Relaxed point defects in Sb2NAc3 (Pnma)

Each is one defect in a periodic cell, named by the atoms that it adds and removes. Nearby atoms may have rearranged, and its site needn't be the most stable one. Unless it was free, the lattice is the bulk crystal's, which may come from another functional.

N in place of one Ac atom (Ac35N13Sb24, charge -4), loosely relaxed in r2SCAN+rVV10:
72
Lattice="-12.996 0 0 0 0 -13.6185 0 -13.7381 0" pbc="T T T"
Sb -4 -12.588 -13.49
Sb -4.186 -8.002 -13.386
Sb -4.183 -3.448 -13.389
Ac -11.247 -12.594 -12.703
Ac -11.092 -8.013 -12.746
Ac -11.086 -3.432 -12.748
Ac -7.399 -8.15 -11.689
Ac -7.396 -3.29 -11.688
Sb -0.223 -10.118 -11.397
Sb -0.222 -1.331 -11.396
Sb -0.09 -5.718 -11.221
N -9.637 -7.99 -10.875
N -9.635 -3.449 -10.877
Ac -3.554 -10.379 -10.811
Ac -3.51 -5.72 -10.792
Ac -3.552 -1.057 -10.815
N -10.058 -12.594 -10.648
N -11.36 -12.594 -10.054
N -3.148 -12.592 -9.68
Ac -10.012 -10.341 -9.655
Ac -9.974 -5.725 -9.706
Ac -10.01 -1.11 -9.652
N -3.173 -8 -9.596
N -3.178 -3.445 -9.596
Sb -6.581 -5.718 -9.265
Ac -0.523 -12.593 -9.053
Sb -6.598 -10.304 -9.104
Sb -6.594 -1.136 -9.101
Ac -0.914 -8.03 -8.798
Ac -0.919 -3.416 -8.798
Ac -4.475 -12.589 -7.751
Ac -4.627 -8.027 -7.739
Ac -4.63 -3.42 -7.736
Sb -10.697 -8 -7.101
Sb -10.694 -3.446 -7.1
Sb -10.526 -12.589 -6.873
Sb -2.133 -10.317 -6.591
Sb -2.194 -5.718 -6.588
Sb -2.13 -1.122 -6.591
Ac -8.214 -10.3 -5.914
Ac -8.261 -5.723 -5.918
Ac -8.211 -1.139 -5.912
Ac -11.969 -10.298 -4.932
Ac -11.989 -5.723 -4.929
Ac -11.969 -1.146 -4.93
Sb -6.279 -8.003 -4.374
Sb -6.282 -3.444 -4.378
Sb -6.277 -12.592 -4.35
N -9.723 -10.215 -4.06
N -9.738 -5.721 -4.091
N -9.723 -1.231 -4.059
Ac -2.904 -12.586 -3.955
Ac -2.899 -8.021 -4.001
Ac -2.901 -3.417 -3.998
Ac -9.404 -12.594 -2.89
N -3.265 -10.26 -2.802
Ac -9.379 -8.034 -2.842
N -3.231 -5.727 -2.772
Ac -9.379 -3.412 -2.838
N -3.266 -1.188 -2.802
Sb -12.801 -12.59 -2.494
Sb -12.798 -7.99 -2.476
Sb -12.796 -3.458 -2.474
Ac -5.499 -10.321 -1.873
Ac -5.493 -5.72 -1.909
Ac -5.499 -1.126 -1.871
Ac -1.745 -10.284 -0.947
Ac -1.76 -5.72 -0.926
Ac -1.747 -1.158 -0.947
Sb -8.817 -10.318 -0.28
Sb -8.81 -1.127 -0.28
Sb -8.649 -5.723 -0.224

N in place of one Ac atom (Ac35N13Sb24, charge -3, atomic moments summing to 0.6 μB), loosely relaxed in r2SCAN+rVV10:
72
Lattice="-12.996 0 0 0 0 -13.6185 0 -13.7381 0" pbc="T T T"
Sb -3.995 -12.591 -13.494
Sb -4.18 -8.006 -13.391
Sb -4.177 -3.444 -13.39
Ac -11.114 -12.594 -12.827
Ac -11.107 -8.02 -12.755
Ac -11.105 -3.425 -12.752
Ac -7.396 -8.13 -11.711
Ac -7.39 -3.31 -11.71
Sb -0.172 -10.216 -11.37
Sb -0.171 -1.229 -11.368
Sb -0.092 -5.721 -11.234
N -9.646 -7.994 -10.878
N -9.641 -3.446 -10.879
Ac -3.55 -10.378 -10.816
Ac -3.506 -5.717 -10.793
Ac -3.548 -1.057 -10.819
N -10.25 -12.593 -10.59
N -11.333 -12.592 -9.765
Ac -9.977 -5.724 -9.71
N -3.15 -12.591 -9.647
Ac -10.011 -10.255 -9.638
N -3.168 -8.014 -9.608
N -3.171 -3.43 -9.605
Ac -10.014 -1.195 -9.635
Sb -6.586 -5.72 -9.282
Sb -6.609 -10.29 -9.127
Sb -6.607 -1.143 -9.127
Ac -0.647 -12.59 -8.907
Ac -0.912 -8.032 -8.809
Ac -0.914 -3.413 -8.809
Ac -4.627 -8.022 -7.75
Ac -4.537 -12.587 -7.746
Ac -4.633 -3.423 -7.748
Sb -10.703 -7.995 -7.104
Sb -10.701 -3.452 -7.103
Sb -10.527 -12.592 -6.886
Sb -2.146 -10.316 -6.591
Sb -2.195 -5.72 -6.607
Sb -2.145 -1.125 -6.591
Ac -8.208 -10.289 -5.93
Ac -8.259 -5.723 -5.925
Ac -8.207 -1.152 -5.928
Ac -11.966 -10.289 -4.923
Ac -11.993 -5.725 -4.928
Ac -11.967 -1.157 -4.925
Sb -6.266 -12.592 -4.373
Sb -6.279 -7.999 -4.381
Sb -6.28 -3.447 -4.385
N -9.715 -10.222 -4.071
N -9.735 -5.723 -4.094
N -9.715 -1.223 -4.069
Ac -2.899 -12.586 -3.96
Ac -2.896 -8.02 -4.006
Ac -2.899 -3.421 -4.005
Ac -9.378 -12.595 -2.936
N -3.253 -10.262 -2.802
Ac -9.371 -8.027 -2.847
N -3.228 -5.726 -2.781
Ac -9.371 -3.421 -2.848
N -3.252 -1.186 -2.802
Sb -12.787 -12.593 -2.474
Sb -12.788 -7.992 -2.472
Sb -12.787 -3.456 -2.473
Ac -5.493 -10.323 -1.891
Ac -5.488 -5.72 -1.922
Ac -5.489 -1.126 -1.89
Ac -1.74 -10.284 -0.945
Ac -1.757 -5.721 -0.932
Ac -1.743 -1.16 -0.943
Sb -8.808 -10.318 -0.288
Sb -8.801 -1.125 -0.292
Sb -8.666 -5.721 -0.232

Sb in place of one Ac atom (Ac35N12Sb25, charge -2), relaxed in r2SCAN+rVV10:
72
Lattice="-12.996 0 0 0 0 -13.6185 0 -13.7381 0" pbc="T T T"
Sb -4.162 -12.606 -13.38
Sb -4.215 -8.024 -13.371
Sb -4.194 -3.449 -13.376
Ac -11.188 -8.26 -12.694
Ac -11.21 -3.393 -12.748
Sb -10.65 -11.838 -12.646
Ac -7.339 -12.631 -11.776
Ac -7.463 -3.466 -11.7
Ac -7.43 -7.979 -11.645
Sb -0.142 -5.768 -11.237
Sb -0.205 -1.146 -11.204
Sb -0.364 -10.268 -11.042
N -9.594 -12.509 -10.948
N -9.702 -8.045 -10.868
N -9.744 -3.424 -10.901
Ac -3.564 -5.731 -10.763
Ac -3.559 -1.158 -10.776
Ac -3.612 -10.282 -10.749
Ac -10.109 -1.065 -9.836
Ac -10.114 -10.317 -9.695
Ac -10.08 -5.736 -9.713
N -3.292 -12.624 -9.569
N -3.226 -3.467 -9.563
N -3.287 -7.962 -9.541
Sb -6.705 -10.323 -9.199
Sb -6.675 -5.716 -9.194
Sb -6.692 -1.161 -9.23
Ac -1.005 -12.588 -8.768
Ac -0.954 -3.436 -8.759
Ac -0.993 -8.021 -8.718
Ac -4.728 -12.613 -7.708
Ac -4.724 -8.017 -7.683
Ac -4.689 -3.43 -7.706
Sb -10.758 -12.618 -7.129
Sb -10.732 -8.014 -7.062
Sb -10.712 -3.43 -7.1
Sb -2.335 -10.306 -6.552
Sb -2.3 -1.169 -6.556
Sb -2.286 -5.713 -6.526
Ac -8.316 -5.727 -5.918
Ac -8.354 -1.106 -5.887
Ac -8.355 -10.364 -5.849
Ac -12.066 -10.322 -4.908
Ac -12.045 -5.716 -4.916
Ac -12.068 -1.152 -4.924
Sb -6.362 -8.025 -4.373
Sb -6.355 -3.432 -4.396
Sb -6.393 -12.612 -4.341
N -9.786 -5.739 -4.06
Ac -2.964 -12.616 -3.982
N -9.833 -10.339 -4.011
N -9.821 -1.133 -4.019
Ac -2.938 -8.018 -3.939
Ac -2.943 -3.426 -3.932
Ac -9.467 -7.998 -2.856
Ac -9.438 -3.426 -2.83
N -3.225 -10.312 -2.743
N -3.296 -5.742 -2.735
N -3.237 -1.164 -2.748
Ac -9.561 -12.656 -2.624
Sb -12.922 -12.6 -2.594
Sb -12.838 -8.024 -2.417
Sb -12.832 -3.451 -2.431
Ac -5.472 -10.317 -1.932
Ac -5.55 -5.726 -1.898
Ac -5.512 -1.148 -1.898
Ac -1.735 -10.367 -0.885
Ac -1.801 -5.738 -0.888
Ac -1.722 -1.106 -0.901
Sb -8.507 -10.267 -0.288
Sb -8.577 -1.274 -0.268
Sb -8.813 -5.782 -0.231

Sb in place of one Ac atom (Ac35N12Sb25, charge -4), relaxed in r2SCAN+rVV10:
72
Lattice="-12.996 0 0 0 0 -13.6185 0 -13.7381 0" pbc="T T T"
Sb -4.26 -12.598 -13.357
Sb -4.266 -8.017 -13.346
Sb -4.286 -3.441 -13.339
Ac -10.93 -12.613 -13.062
Ac -11.161 -8.039 -12.704
Ac -11.163 -3.434 -12.692
Ac -7.396 -12.597 -11.68
Ac -7.453 -8.004 -11.651
Ac -7.456 -3.468 -11.617
Sb -0.141 -10.349 -11.261
Sb -0.148 -1.106 -11.256
Sb -0.17 -5.733 -11.205
N -9.671 -12.598 -10.952
Ac -3.556 -10.316 -10.763
N -9.72 -7.985 -10.842
N -9.735 -3.478 -10.818
Ac -3.557 -1.128 -10.758
Ac -3.556 -5.739 -10.728
Ac -10.066 -10.374 -9.702
Ac -10.068 -1.083 -9.718
N -3.206 -12.598 -9.589
N -3.222 -8.034 -9.552
Ac -10.089 -5.748 -9.624
N -3.209 -3.434 -9.549
Sb -6.658 -10.301 -9.183
Sb -6.647 -5.733 -9.153
Sb -6.657 -1.155 -9.168
Ac -0.937 -12.587 -8.749
Ac -0.929 -8.056 -8.725
Ac -0.928 -3.414 -8.742
Ac -4.681 -12.594 -7.681
Ac -4.682 -8.053 -7.676
Ac -4.678 -3.43 -7.684
Sb -10.839 -12.616 -7.2
Sb -10.811 -8.04 -7.123
Sb -10.754 -3.401 -7.044
Sb -2.221 -10.305 -6.552
Sb -2.266 -5.726 -6.58
Sb -2.25 -1.149 -6.571
Ac -8.348 -5.744 -5.925
Ac -8.296 -0.961 -5.844
Ac -8.357 -10.494 -5.734
Ac -12.06 -5.739 -4.933
Ac -12.116 -1.044 -4.819
Ac -11.993 -10.44 -4.707
Sb -6.043 -12.575 -4.541
Sb -6.344 -8.013 -4.4
Sb -6.38 -3.431 -4.396
N -9.849 -9.797 -4.156
N -9.806 -5.696 -4.063
N -9.852 -1.363 -4.075
Ac -2.935 -8.032 -3.95
Ac -2.956 -3.41 -3.953
Ac -2.876 -12.586 -3.946
Sb -9.628 -13.061 -3.29
N -3.302 -10.246 -2.75
Ac -9.428 -7.934 -2.777
Ac -9.456 -3.481 -2.827
N -3.333 -1.21 -2.75
N -3.307 -5.719 -2.747
Sb -12.866 -7.994 -2.389
Sb -12.868 -3.445 -2.41
Sb -0.016 -12.625 -2.273
Ac -5.584 -10.356 -1.98
Ac -5.621 -1.067 -1.986
Ac -5.556 -5.724 -1.916
Ac -1.835 -10.317 -0.869
Ac -1.831 -5.719 -0.892
Ac -1.874 -1.146 -0.868
Sb -8.669 -10.238 -0.197
Sb -8.76 -5.698 -0.186
Sb -8.661 -1.238 -0.137

Sb in place of one Ac atom (Ac35N12Sb25, charge -3, atomic moments summing to 0.4 μB), loosely relaxed in r2SCAN+rVV10:
72
Lattice="-12.996 0 0 0 0 -13.6185 0 -13.7381 0" pbc="T T T"
Sb -4.235 -12.606 -13.361
Sb -4.232 -8.021 -13.362
Sb -4.253 -3.451 -13.347
Ac -10.933 -12.612 -13.039
Ac -11.163 -8.038 -12.716
Ac -11.165 -3.43 -12.691
Ac -7.388 -12.594 -11.674
Ac -7.442 -8.007 -11.654
Ac -7.445 -3.464 -11.602
Sb -0.145 -10.354 -11.268
Sb -0.15 -1.102 -11.262
Sb -0.171 -5.736 -11.207
N -9.669 -12.598 -10.953
N -9.712 -7.984 -10.858
Ac -3.567 -10.3 -10.759
N -9.731 -3.475 -10.823
Ac -3.566 -1.139 -10.754
Ac -3.567 -5.736 -10.746
Ac -10.051 -10.358 -9.709
Ac -10.054 -1.091 -9.728
N -3.221 -12.6 -9.582
N -3.222 -8.023 -9.562
Ac -10.074 -5.752 -9.627
N -3.204 -3.439 -9.553
Sb -6.662 -10.301 -9.171
Sb -6.645 -5.741 -9.149
Sb -6.661 -1.148 -9.147
Ac -0.949 -12.584 -8.757
Ac -0.934 -8.057 -8.724
Ac -0.931 -3.421 -8.745
Ac -4.683 -12.582 -7.688
Ac -4.68 -8.045 -7.684
Ac -4.679 -3.432 -7.69
Sb -10.831 -12.615 -7.204
Sb -10.809 -8.023 -7.152
Sb -10.734 -3.401 -7.043
Sb -2.269 -5.726 -6.568
Sb -2.272 -1.148 -6.571
Sb -2.248 -10.308 -6.548
Ac -8.341 -5.753 -5.923
Ac -8.338 -0.988 -5.846
Ac -8.356 -10.438 -5.746
Ac -12.053 -5.748 -4.926
Ac -12.125 -1.094 -4.9
Ac -11.998 -10.376 -4.774
Sb -6.158 -12.615 -4.433
Sb -6.336 -8.016 -4.383
Sb -6.39 -3.421 -4.388
N -9.863 -9.735 -4.203
N -9.797 -5.698 -4.055
N -9.872 -1.297 -4.024
Ac -2.895 -12.597 -3.942
Ac -2.932 -8.038 -3.94
Ac -2.965 -3.422 -3.94
Sb -9.737 -13.037 -3.204
N -3.296 -10.29 -2.753
Ac -9.432 -7.932 -2.764
Ac -9.467 -3.489 -2.816
N -3.324 -1.188 -2.752
N -3.306 -5.723 -2.748
Sb -12.892 -12.649 -2.374
Sb -12.862 -8.002 -2.388
Sb -12.861 -3.443 -2.423
Ac -5.582 -10.345 -1.941
Ac -5.552 -5.727 -1.907
Ac -5.605 -1.117 -1.931
Ac -1.808 -10.343 -0.898
Ac -1.816 -5.722 -0.899
Ac -1.843 -1.152 -0.892
Sb -8.667 -10.248 -0.196
Sb -8.755 -5.688 -0.172
Sb -8.658 -1.241 -0.128

Ac in place of one N atom (Ac37N11Sb24, charge +2, atomic moments summing to 0.7 μB), relaxed in r2SCAN+rVV10:
72
Lattice="-12.996 0 0 0 0 -13.6185 0 -13.7381 0" pbc="T T T"
Sb -4.166 -12.597 -13.411
Sb -4.254 -8.018 -13.377
Sb -4.257 -3.43 -13.379
Ac -11.273 -12.59 -12.797
Ac -11.239 -7.934 -12.83
Ac -11.241 -3.508 -12.83
Ac -7.138 -12.604 -12.036
Ac -7.438 -7.955 -11.793
Ac -7.442 -3.484 -11.794
Sb -0.123 -10.278 -11.247
Sb -0.161 -5.724 -11.202
Sb -0.115 -1.167 -11.232
N -9.738 -7.87 -10.926
N -9.743 -3.57 -10.928
Ac -3.513 -10.282 -10.763
Ac -3.561 -5.718 -10.778
Ac -3.508 -1.158 -10.764
N -3.193 -12.593 -9.595
Ac -10.196 -9.797 -9.646
N -3.218 -7.993 -9.567
Ac -10.076 -5.721 -9.637
N -3.208 -3.448 -9.562
Ac -10.202 -1.646 -9.638
Sb -6.596 -10.178 -9.327
Sb -6.669 -5.719 -9.269
Sb -6.588 -1.266 -9.335
Ac -8.557 -12.598 -8.885
Ac -0.917 -12.591 -8.76
Ac -0.985 -7.993 -8.704
Ac -0.978 -3.459 -8.703
Ac -4.638 -12.592 -7.726
Ac -4.69 -7.977 -7.707
Ac -4.682 -3.458 -7.703
Sb -10.751 -7.971 -6.984
Sb -10.744 -3.477 -6.976
Sb -10.949 -12.587 -6.902
Sb -2.261 -10.304 -6.578
Sb -2.261 -1.141 -6.58
Sb -2.259 -5.728 -6.543
Ac -8.318 -10.282 -5.886
Ac -8.303 -5.728 -5.928
Ac -8.318 -1.174 -5.888
Ac -12.088 -10.276 -4.8
Ac -12.066 -5.728 -4.844
Ac -12.084 -1.175 -4.8
Sb -6.331 -12.594 -4.415
Sb -6.341 -8.003 -4.403
Sb -6.338 -3.448 -4.408
N -9.773 -5.727 -4.054
Ac -2.931 -12.591 -3.968
N -9.792 -10.302 -4.038
Ac -2.936 -8.003 -3.986
Ac -2.932 -3.447 -3.984
N -9.792 -1.131 -4.038
Ac -9.439 -12.597 -2.865
Ac -9.438 -8.001 -2.869
Ac -9.44 -3.461 -2.881
N -3.292 -10.307 -2.774
N -3.284 -5.727 -2.784
N -3.288 -1.144 -2.777
Sb -12.848 -7.994 -2.388
Sb -12.849 -3.459 -2.39
Sb -12.82 -12.596 -2.295
Ac -5.549 -10.294 -1.981
Ac -5.55 -5.727 -1.953
Ac -5.547 -1.164 -1.989
Ac -1.839 -10.272 -0.902
Ac -1.857 -5.726 -0.898
Ac -1.839 -1.179 -0.902
Sb -8.763 -5.721 -0.334
Sb -8.847 -10.339 -0.175
Sb -8.843 -1.105 -0.193

Ac in place of one N atom (Ac37N11Sb24, charge +4), relaxed in r2SCAN+rVV10:
72
Lattice="-12.996 0 0 0 0 -13.6185 0 -13.7381 0" pbc="T T T"
Sb -4.151 -12.595 -13.416
Sb -4.258 -8.024 -13.376
Sb -4.263 -3.418 -13.37
Ac -11.327 -12.591 -12.862
Ac -11.261 -7.928 -12.828
Ac -11.262 -3.513 -12.826
Ac -7.131 -12.603 -12.137
Ac -7.442 -7.927 -11.833
Ac -7.447 -3.515 -11.834
Sb -0.092 -10.284 -11.227
Sb -0.176 -5.723 -11.204
Sb -0.088 -1.159 -11.221
N -9.743 -7.885 -10.928
N -9.748 -3.555 -10.927
Ac -3.471 -10.277 -10.782
Ac -3.566 -5.721 -10.779
Ac -3.467 -1.169 -10.777
Ac -10.151 -9.816 -9.667
Ac -10.161 -1.63 -9.657
N -3.138 -12.591 -9.592
N -3.221 -8.016 -9.565
Ac -10.085 -5.724 -9.645
N -3.214 -3.428 -9.562
Sb -6.6 -10.181 -9.42
Sb -6.598 -1.269 -9.424
Sb -6.681 -5.721 -9.267
Ac -0.877 -12.59 -8.757
Ac -0.978 -7.986 -8.705
Ac -0.974 -3.465 -8.704
Ac -8.311 -12.596 -8.576
Ac -4.531 -12.591 -7.707
Ac -4.692 -7.986 -7.713
Ac -4.688 -3.46 -7.71
Sb -10.758 -7.992 -7.007
Sb -10.755 -3.461 -6.998
Sb -10.91 -12.592 -6.922
Sb -2.259 -10.3 -6.578
Sb -2.303 -5.723 -6.568
Sb -2.26 -1.143 -6.581
Ac -8.325 -5.728 -5.933
Ac -8.327 -10.231 -5.811
Ac -8.329 -1.222 -5.807
Ac -12.087 -5.729 -4.861
Ac -12.107 -10.27 -4.794
Ac -12.107 -1.175 -4.798
Sb -6.347 -12.593 -4.432
Sb -6.359 -7.981 -4.39
Sb -6.354 -3.47 -4.397
N -9.805 -5.732 -4.058
Ac -2.95 -12.592 -3.958
N -9.806 -10.302 -4.014
Ac -2.956 -7.991 -3.986
Ac -2.954 -3.456 -3.989
N -9.809 -1.141 -4.012
Ac -9.466 -3.485 -2.859
Ac -9.444 -12.596 -2.846
N -3.297 -10.3 -2.78
Ac -9.461 -7.971 -2.849
N -3.288 -5.722 -2.783
N -3.293 -1.147 -2.782
Sb -12.861 -7.987 -2.396
Sb -12.859 -3.464 -2.401
Sb -12.83 -12.595 -2.314
Ac -5.55 -10.286 -1.998
Ac -5.549 -1.171 -2.002
Ac -5.547 -5.723 -1.942
Ac -1.847 -10.262 -0.911
Ac -1.864 -5.722 -0.888
Ac -1.845 -1.186 -0.912
Sb -8.785 -5.723 -0.34
Sb -8.878 -1.106 -0.166
Sb -8.884 -10.342 -0.147

Ac in place of one N atom (Ac37N11Sb24, charge +6), loosely relaxed in r2SCAN+rVV10:
72
Lattice="-12.996 0 0 0 0 -13.6185 0 -13.7381 0" pbc="T T T"
Sb -3.899 -12.593 -13.559
Sb -8.89 -10.478 -13.486
Sb -8.889 -0.983 -13.513
Sb -4.272 -8.022 -13.351
Sb -4.278 -3.415 -13.351
Ac -11.493 -12.595 -13
Ac -11.241 -7.913 -12.819
Ac -11.237 -3.539 -12.825
Ac -6.684 -12.612 -12.253
Ac -7.435 -7.938 -11.77
Ac -7.431 -3.519 -11.777
Sb -0.059 -10.29 -11.178
Sb -0.185 -5.725 -11.182
Sb -0.051 -1.158 -11.172
N -9.743 -7.805 -10.897
N -9.745 -3.646 -10.904
Ac -3.471 -10.251 -10.763
Ac -3.586 -5.727 -10.757
Ac -3.465 -1.194 -10.764
Ac -8.885 -12.594 -9.734
N -3.22 -12.594 -9.6
N -3.263 -8.038 -9.558
Ac -10.112 -5.725 -9.591
N -3.259 -3.407 -9.556
Ac -10.254 -9.574 -9.496
Ac -10.248 -1.881 -9.497
Sb -6.741 -1.113 -9.355
Sb -6.745 -10.337 -9.345
Sb -6.704 -5.725 -9.22
Ac -0.942 -12.592 -8.741
Ac -1.031 -7.974 -8.664
Ac -1.032 -3.477 -8.67
Ac -4.638 -12.596 -7.715
Ac -4.738 -8.017 -7.696
Ac -4.74 -3.43 -7.7
Sb -10.672 -12.591 -7.157
Sb -10.8 -7.929 -6.872
Sb -10.778 -3.513 -6.857
Sb -2.277 -10.321 -6.578
Sb -2.357 -5.725 -6.58
Sb -2.268 -1.124 -6.577
Ac -8.282 -10.293 -5.855
Ac -8.302 -5.727 -5.905
Ac -8.28 -1.144 -5.852
Ac -12.054 -10.31 -4.81
Ac -12.108 -5.722 -4.757
Ac -12.052 -1.131 -4.813
Sb -6.33 -12.588 -4.391
Sb -6.34 -7.992 -4.41
Sb -6.338 -3.455 -4.417
Ac -2.94 -12.588 -3.952
N -9.767 -10.361 -4.023
Ac -2.927 -7.973 -4.012
N -9.781 -5.73 -4.005
Ac -2.926 -3.475 -4.015
N -9.763 -1.078 -4.017
Ac -9.425 -7.963 -2.855
Ac -9.428 -3.483 -2.861
Ac -9.386 -12.59 -2.786
N -3.28 -10.253 -2.792
N -3.256 -5.72 -2.779
N -3.277 -1.189 -2.794
Sb -12.836 -12.59 -2.39
Sb -12.809 -8.008 -2.388
Sb -12.808 -3.437 -2.393
Ac -5.51 -10.247 -2.02
Ac -5.51 -1.202 -2.03
Ac -5.532 -5.723 -1.945
Ac -1.812 -10.203 -0.935
Ac -1.845 -5.719 -0.881
Ac -1.81 -1.24 -0.941
Sb -8.734 -5.731 -0.34

Ac in place of one N atom (Ac37N11Sb24, charge +3, atomic moments summing to 0.4 μB), loosely relaxed in r2SCAN+rVV10:
72
Lattice="-12.996 0 0 0 0 -13.6185 0 -13.7381 0" pbc="T T T"
Sb -4.165 -12.596 -13.411
Sb -4.253 -8.018 -13.374
Sb -4.255 -3.427 -13.375
Ac -11.292 -12.592 -12.822
Ac -11.245 -7.929 -12.834
Ac -11.245 -3.514 -12.836
Ac -7.134 -12.599 -12.056
Ac -7.436 -7.942 -11.817
Ac -7.441 -3.5 -11.816
Sb -0.118 -10.283 -11.239
Sb -0.167 -5.722 -11.205
Sb -0.112 -1.166 -11.231
N -9.739 -7.87 -10.933
N -9.743 -3.576 -10.933
Ac -3.509 -10.279 -10.764
Ac -3.559 -5.722 -10.78
Ac -3.504 -1.165 -10.764
Ac -10.188 -9.791 -9.658
Ac -10.196 -1.658 -9.651
N -3.193 -12.592 -9.584
N -3.22 -8.002 -9.559
Ac -10.084 -5.725 -9.638
N -3.216 -3.443 -9.558
Sb -6.607 -10.175 -9.354
Sb -6.597 -1.273 -9.363
Sb -6.673 -5.722 -9.264
Ac -8.487 -12.604 -8.83
Ac -0.917 -12.592 -8.762
Ac -0.977 -7.995 -8.709
Ac -0.977 -3.457 -8.708
Ac -4.608 -12.589 -7.696
Ac -4.678 -7.976 -7.695
Ac -4.675 -3.472 -7.694
Sb -10.94 -12.586 -6.95
Sb -10.747 -7.983 -6.987
Sb -10.736 -3.467 -6.974
Sb -2.269 -10.307 -6.577
Sb -2.271 -5.726 -6.552
Sb -2.27 -1.138 -6.582
Ac -8.305 -10.266 -5.857
Ac -8.309 -5.729 -5.925
Ac -8.306 -1.183 -5.86
Ac -12.074 -5.73 -4.854
Ac -12.092 -10.275 -4.803
Ac -12.091 -1.168 -4.806
Sb -6.333 -12.593 -4.411
Sb -6.346 -7.996 -4.398
Sb -6.343 -3.455 -4.404
N -9.785 -5.724 -4.055
Ac -2.945 -12.592 -3.952
N -9.798 -10.319 -4.039
Ac -2.949 -7.996 -3.981
Ac -2.945 -3.449 -3.984
N -9.801 -1.111 -4.038
Ac -9.431 -12.599 -2.851
Ac -9.442 -7.991 -2.873
Ac -9.443 -3.465 -2.877
N -3.287 -10.303 -2.77
N -3.279 -5.724 -2.778
N -3.285 -1.148 -2.771
Sb -12.851 -7.992 -2.394
Sb -12.85 -3.46 -2.398
Sb -12.82 -12.594 -2.301
Ac -5.545 -10.288 -1.982
Ac -5.547 -5.725 -1.952
Ac -5.546 -1.166 -1.987
Ac -1.838 -10.266 -0.898
Ac -1.856 -5.724 -0.885
Ac -1.835 -1.18 -0.899
Sb -8.769 -5.722 -0.348
Sb -8.86 -10.339 -0.161
Sb -8.855 -1.104 -0.176

Ac in place of one N atom (Ac37N11Sb24, charge +1, atomic moments summing to 0.4 μB), loosely relaxed in r2SCAN+rVV10:
72
Lattice="-12.996 0 0 0 0 -13.6185 0 -13.7381 0" pbc="T T T"
Sb -4.184 -12.598 -13.398
Sb -4.248 -8.014 -13.373
Sb -4.245 -3.436 -13.381
Ac -11.254 -12.588 -12.791
Ac -11.229 -7.937 -12.833
Ac -11.236 -3.508 -12.833
Ac -7.158 -12.6 -11.947
Ac -7.436 -7.969 -11.785
Ac -7.44 -3.471 -11.787
Sb -0.142 -10.28 -11.26
Sb -0.154 -5.726 -11.2
Sb -0.129 -1.166 -11.246
N -9.737 -7.873 -10.928
N -9.74 -3.579 -10.933
Ac -3.534 -10.283 -10.755
Ac -3.555 -5.719 -10.776
Ac -3.529 -1.157 -10.758
Ac -10.213 -9.813 -9.655
Ac -10.214 -1.64 -9.65
N -3.219 -12.595 -9.589
N -3.216 -7.988 -9.561
Ac -10.069 -5.725 -9.64
N -3.21 -3.454 -9.559
Sb -6.602 -10.172 -9.299
Sb -6.658 -5.719 -9.273
Sb -6.597 -1.281 -9.311
Ac -8.581 -12.602 -8.96
Ac -0.93 -12.594 -8.771
Ac -0.977 -8.007 -8.707
Ac -0.976 -3.448 -8.709
Ac -4.667 -12.591 -7.72
Ac -4.681 -7.971 -7.698
Ac -4.673 -3.466 -7.691
Sb -10.967 -12.578 -6.953
Sb -10.726 -7.967 -6.979
Sb -10.721 -3.474 -6.972
Sb -2.265 -10.31 -6.574
Sb -2.264 -1.137 -6.575
Sb -2.243 -5.73 -6.535
Ac -8.31 -10.288 -5.902
Ac -8.29 -5.725 -5.921
Ac -8.307 -1.166 -5.91
Ac -12.055 -5.728 -4.856
Ac -12.083 -10.285 -4.819
Ac -12.073 -1.168 -4.819
Sb -6.33 -12.594 -4.404
Sb -6.34 -8.012 -4.396
Sb -6.335 -3.44 -4.401
N -9.794 -10.308 -4.052
N -9.761 -5.719 -4.054
N -9.793 -1.11 -4.052
Ac -2.941 -12.591 -3.963
Ac -2.942 -8.007 -3.984
Ac -2.936 -3.442 -3.977
Ac -9.437 -12.597 -2.871
Ac -9.436 -8.007 -2.878
Ac -9.432 -3.45 -2.887
N -3.293 -10.308 -2.766
N -3.281 -5.729 -2.779
N -3.289 -1.145 -2.769
Sb -12.846 -7.997 -2.395
Sb -12.847 -3.456 -2.397
Sb -12.821 -12.594 -2.301
Ac -5.552 -10.297 -1.954
Ac -5.549 -5.727 -1.95
Ac -5.548 -1.157 -1.963
Ac -1.837 -10.275 -0.897
Ac -1.849 -5.727 -0.897
Ac -1.834 -1.174 -0.896
Sb -8.758 -5.72 -0.341
Sb -8.842 -10.337 -0.191
Sb -8.844 -1.102 -0.201
